Orthorhombic Mg6As2BiSb from first principles

This crystal was derived from Mg3AsSb (Pmm2; itself a randomly generated crystal) by replacing 50% of the Sb by Bi in an ordered pattern.

Method
We optimised the atoms and lattice with plane-wave PBE in our DFT code, keeping the symmetry. We then ran the hybrid HSE06 (VASP) and SCAN (VASP) on the result. For comparison we relaxed it with the machine-learned potential SevenNet-0.

Computing times, on virtual CPUs of a shared Intel Xeon (Granite Rapids) server
Method | k-points | One run
PBE (our DFT code) | 6×6×6 | 3.8 min on 1 CPU
SCAN (VASP) | 6×6×6 | not given
HSE06 (VASP) | 3×3×3 | not given
SevenNet-0 | n/a | under 1 s on 1 CPU
One run is the wall time to compute the 10-atom cell from scratch, at fixed geometry with those k-points, plus any analysis of its bands, orbitals and charges, which differs between methods.

Spin-orbit coupling is left out of the properties listed below, though the crystal holds Bi.

Structure
The crystal is orthorhombic (Fmm2). Its primitive cell in extended XYZ format, in Å:
10
Lattice="-4.4224 4.6814 0 -4.4224 -4.6814 0 4.4224 0 6.6215" pbc="T T T"
Mg -2.211 -2.343 0.844
Mg -2.211 2.343 0.844
Mg -2.211 -2.256 4.059
Mg -2.211 2.256 4.059
Mg 0.002 0 1.056
Mg -4.424 0 1.056
As -4.422 -2.341 2.446
As -4.422 2.341 2.446
Bi 2.211 0 5.741
Sb -2.211 0 5.841

Properties
Property | Method and value
Band gap (eV) | PBE gives 0.06, HSE06 gives 0.66, SCAN gives 0.37
Formation energy (eV/atom) | PBE gives −0.411, SevenNet-0 gives −0.411
Volume per atom (Å³) | PBE gives 27.42, SevenNet-0 gives 27.21
Bulk modulus (GPa) | PBE gives 38, SevenNet-0 gives 39
Harmonic-mean electron mass (m_e) | SCAN gives 0.100
Shear modulus (GPa) | PBE gives 19, SevenNet-0 gives 17

The PBE gap is so narrow that the bands may be crossed or inverted.

Stability
At 0 K, PBE finds no imaginary vibration at the zone centre.